Relaxed surfaces of NaFO3Sr3 (I-43m)

Miller indices refer to the conventional cell with roughly a = 10.1 Å. A slab's termination, or an adsorbate's site, needn't be the most stable one. Unless it was free, the lattice is the bulk crystal's, which may come from another functional.

A (100) slab (12 F, 12 Na, 36 O and 36 Sr atoms), relaxed in PBEsol:
96
Lattice="10.1305 0 0 0 10.1305 0 0 0 28.2296" pbc="T T F"
Sr 6.379 3.752 7.732
Sr 3.752 6.379 7.732
Sr 3.818 1.228 7.833
Sr 1.228 3.818 7.833
O 3.768 3.768 7.828
Sr 8.903 6.312 7.833
O 6.363 6.363 7.828
Sr 6.312 8.903 7.833
F 1.247 1.247 7.932
O 6.276 1.247 7.884
Na 8.8 1.33 7.927
O 8.883 3.854 7.884
O 1.247 6.276 7.884
Na 1.33 8.8 7.927
O 3.854 8.883 7.884
F 8.883 8.883 7.932
O 6.338 3.792 10.212
O 3.792 6.338 10.212
O 3.84 1.271 10.289
Sr 6.308 1.277 10.329
F 8.878 1.252 10.321
O 1.271 3.84 10.289
Sr 3.816 3.816 10.252
Sr 8.853 3.823 10.329
Sr 1.277 6.308 10.329
Sr 6.314 6.314 10.252
O 8.859 6.291 10.289
F 1.252 8.878 10.321
Sr 3.823 8.853 10.329
O 6.291 8.859 10.289
Na 1.357 1.357 10.37
Na 8.774 8.774 10.37
Sr 3.799 1.252 12.847
Na 6.406 3.724 12.778
Sr 1.252 3.799 12.847
Sr 8.879 6.331 12.847
Na 3.724 6.406 12.778
Sr 6.331 8.879 12.847
O 6.332 1.224 12.863
O 1.273 1.273 12.896
Sr 8.869 1.261 12.868
F 3.819 3.819 12.851
O 8.907 3.798 12.863
O 1.224 6.332 12.863
F 6.311 6.311 12.851
Sr 1.261 8.869 12.868
O 3.798 8.907 12.863
O 8.857 8.857 12.896
O 8.857 1.273 15.334
O 1.273 8.857 15.334
O 3.798 1.224 15.367
Sr 1.261 1.261 15.361
Sr 6.331 1.252 15.383
O 1.224 3.798 15.367
F 6.311 3.819 15.379
Sr 8.879 3.799 15.383
Sr 1.252 6.331 15.383
F 3.819 6.311 15.379
O 8.907 6.332 15.367
Sr 3.799 8.879 15.383
O 6.332 8.907 15.367
Sr 8.869 8.869 15.361
Na 3.724 3.724 15.452
Na 6.406 6.406 15.452
F 1.252 1.252 17.908
Sr 3.823 1.277 17.901
O 6.291 1.271 17.94
Na 8.774 1.357 17.86
Sr 1.277 3.823 17.901
O 8.859 3.84 17.94
O 1.271 6.291 17.94
Sr 8.853 6.308 17.901
Na 1.357 8.774 17.86
O 3.84 8.859 17.94
Sr 6.308 8.853 17.901
F 8.878 8.878 17.908
O 3.792 3.792 18.018
Sr 6.314 3.816 17.978
Sr 3.816 6.314 17.978
O 6.338 6.338 18.018
O 3.854 1.247 20.345
F 8.883 1.247 20.297
Na 1.33 1.33 20.303
O 1.247 3.854 20.345
O 8.883 6.276 20.345
Na 8.8 8.8 20.303
F 1.247 8.883 20.297
O 6.276 8.883 20.345
Sr 6.312 1.228 20.397
O 6.363 3.768 20.401
Sr 8.903 3.818 20.397
Sr 1.228 6.312 20.397
O 3.768 6.363 20.401
Sr 3.818 8.903 20.397
Sr 3.752 3.752 20.498
Sr 6.379 6.379 20.498

A (100) slab (12 F, 12 Na, 36 O and 36 Sr atoms), relaxed in PBEsol:
96
Lattice="10.1305 0 0 0 10.1305 0 0 0 28.156" pbc="T T F"
Sr 1.252 1.252 7.639
Sr 8.878 8.878 7.639
O 8.867 1.263 7.722
O 1.263 8.867 7.722
O 3.77 1.193 7.843
Sr 6.335 1.206 7.779
F 6.387 3.744 7.779
O 1.193 3.77 7.843
Sr 8.924 3.795 7.779
Sr 1.206 6.335 7.779
F 3.744 6.387 7.779
O 8.937 6.361 7.843
Sr 3.795 8.924 7.779
O 6.361 8.937 7.843
Na 3.607 3.607 7.898
Na 6.524 6.524 7.898
Na 8.809 1.322 10.143
Na 1.322 8.809 10.143
F 1.241 1.241 10.174
O 6.285 1.271 10.235
O 8.859 3.845 10.235
O 1.271 6.285 10.235
O 3.845 8.859 10.235
F 8.89 8.89 10.174
Sr 3.799 1.261 10.29
Sr 1.261 3.799 10.29
O 3.793 3.793 10.344
Sr 6.325 3.806 10.279
Sr 3.806 6.325 10.279
O 6.338 6.338 10.344
Sr 8.869 6.331 10.29
Sr 6.331 8.869 10.29
F 8.883 1.248 12.792
O 3.841 1.268 12.833
Sr 6.313 1.263 12.799
O 1.268 3.841 12.833
Sr 3.805 3.805 12.796
O 6.341 3.79 12.767
Sr 8.868 3.817 12.799
Sr 1.263 6.313 12.799
O 3.79 6.341 12.767
Sr 6.326 6.326 12.796
O 8.862 6.29 12.833
F 1.248 8.883 12.792
Sr 3.817 8.868 12.799
O 6.29 8.862 12.833
Na 1.352 1.352 12.931
Na 8.778 8.778 12.931
Na 6.417 3.713 15.224
Na 3.713 6.417 15.224
O 6.333 1.224 15.323
O 8.906 3.797 15.323
O 1.224 6.333 15.323
O 3.797 8.906 15.323
Sr 3.802 1.248 15.357
O 1.276 1.276 15.389
Sr 8.87 1.261 15.36
Sr 1.248 3.802 15.357
F 3.817 3.817 15.364
F 6.313 6.313 15.364
Sr 8.882 6.328 15.357
Sr 1.261 8.87 15.36
Sr 6.328 8.882 15.357
O 8.855 8.855 15.389
O 8.858 1.273 17.812
O 1.273 8.858 17.812
O 3.794 1.22 17.921
Sr 1.259 1.259 17.877
Sr 6.327 1.266 17.866
O 1.22 3.794 17.921
Sr 8.865 3.804 17.866
Sr 1.266 6.327 17.866
O 8.91 6.337 17.921
Sr 3.804 8.865 17.866
O 6.337 8.91 17.921
Sr 8.871 8.871 17.877
Na 3.743 3.743 18.013
F 6.306 3.825 17.982
F 3.825 6.306 17.982
Na 6.387 6.387 18.013
O 6.258 1.295 20.313
Na 8.672 1.459 20.257
O 8.835 3.872 20.313
O 1.295 6.258 20.313
Na 1.459 8.672 20.257
O 3.872 8.835 20.313
F 1.322 1.322 20.377
Sr 3.859 1.27 20.377
O 3.802 3.802 20.434
Sr 1.27 3.859 20.377
O 6.328 6.328 20.434
Sr 8.861 6.272 20.377
F 8.809 8.809 20.377
Sr 6.272 8.861 20.377
Sr 6.317 3.813 20.517
Sr 3.813 6.317 20.517

A (310) slab (16 F, 16 Na, 48 O and 48 Sr atoms), relaxed in PBEsol:
128
Lattice="10.1305 0 0 -5.0653 16.0178 0 0 0 28.1958" pbc="T T F"
Sr 3.781 1.195 7.601
Sr 8.87 1.089 7.675
O 6.329 1.166 7.714
O 1.242 1.172 7.782
Sr 6.405 3.426 8.501
Sr 1.182 11.431 8.524
O 3.754 3.343 8.578
O 8.881 3.265 8.63
Sr 1.198 3.36 8.628
O -1.173 11.434 8.643
F 3.686 11.52 8.578
Na -3.519 11.42 8.682
Sr 3.818 5.679 9.417
F -3.761 13.612 9.352
O 1.188 13.583 9.416
Sr -1.222 13.664 9.398
Na -1.323 5.587 9.512
F 1.245 5.72 9.537
O 6.265 5.668 9.471
Na 3.639 13.641 9.488
Sr 6.327 0.041 9.807
O 3.786 0.126 9.755
Sr 1.262 0.069 9.943
O 8.856 0.084 9.927
O 3.87 7.947 10.243
Sr 6.33 7.932 10.179
F -1.239 7.849 10.313
Na 1.328 7.933 10.296
Sr 3.804 10.355 10.748
O 6.337 2.464 10.833
Sr -1.245 10.363 10.794
O 1.271 10.426 10.755
O 6.347 10.381 10.824
O 1.267 2.403 10.891
Sr 3.829 2.415 10.854
Sr 8.834 2.376 10.919
F -1.255 4.811 11.746
O 3.835 4.805 11.707
Sr -3.812 12.836 11.715
O -1.274 12.839 11.683
Sr 1.267 12.822 11.72
O 3.795 12.837 11.747
Na 1.364 4.701 11.804
Sr 6.305 4.79 11.758
Na -1.341 15.185 12.448
F 1.236 15.279 12.433
F 1.256 7.2 12.549
O 6.302 7.234 12.535
O -3.843 15.24 12.462
Sr 3.808 15.235 12.465
Sr 3.831 7.219 12.571
Na -1.349 7.256 12.618
Na 6.412 1.661 13.189
O 3.792 9.643 13.217
Sr 6.327 9.652 13.226
F 3.819 1.549 13.287
Sr 1.239 1.587 13.28
O 8.9 1.584 13.326
Sr 1.277 9.642 13.261
O -1.256 9.687 13.274
O -3.789 12.038 14.039
Sr 3.806 12.015 14.034
Sr 3.796 4.012 14.14
O 6.326 4.053 14.138
Sr -1.27 12.006 14.056
O 1.261 11.965 14.058
Sr -1.259 4.003 14.162
O 1.276 3.979 14.156
O 3.809 6.331 14.922
Sr 6.342 6.376 14.935
Sr -3.826 14.43 14.916
O 3.835 14.434 14.87
F -1.246 14.469 14.909
O -1.274 6.375 14.978
Sr 1.262 6.366 14.97
Na 1.347 14.356 15.007
Sr -1.235 8.799 15.624
Na 3.716 8.762 15.578
F 6.321 8.818 15.647
O 1.222 0.778 15.734
Na 3.724 0.833 15.747
Sr 8.873 0.783 15.731
O 1.237 8.784 15.661
F 6.301 0.739 15.763
O 8.86 3.181 16.449
Sr 1.239 11.228 16.438
F 3.811 11.207 16.449
Na 6.429 11.317 16.391
Sr 1.253 3.182 16.481
O 3.791 3.179 16.513
Sr 6.333 3.196 16.476
O -1.23 11.212 16.489
O -3.798 13.614 17.305
Sr -1.236 13.602 17.342
Sr 3.769 13.642 17.276
O 1.282 5.637 17.372
O 6.336 5.591 17.441
Sr -1.262 5.662 17.448
Sr 3.82 5.655 17.402
O 1.272 13.554 17.363
Na 6.393 8.085 17.9
F 3.826 8.169 17.883
O -1.195 8.071 17.953
Sr 1.265 8.085 18.016
Sr -3.804 15.949 18.252
O 3.79 15.934 18.268
O -1.279 15.892 18.441
Sr 1.262 15.977 18.389
Na 8.704 2.376 18.708
O 1.2 10.35 18.724
F 6.31 10.298 18.659
Na 3.742 10.43 18.683
F 1.304 2.405 18.844
Sr 3.844 2.354 18.798
O 6.254 2.434 18.78
Sr -1.247 10.339 18.779
Na 1.547 4.598 19.514
F -1.379 4.497 19.618
O 3.892 4.583 19.553
Sr -3.867 12.658 19.568
O -1.311 12.675 19.618
O 3.815 12.753 19.566
Sr 6.247 4.586 19.672
Sr 1.34 12.592 19.695
O -3.823 14.846 20.414
O 1.264 14.852 20.482
Sr 3.805 14.928 20.521
Sr -1.284 14.822 20.595
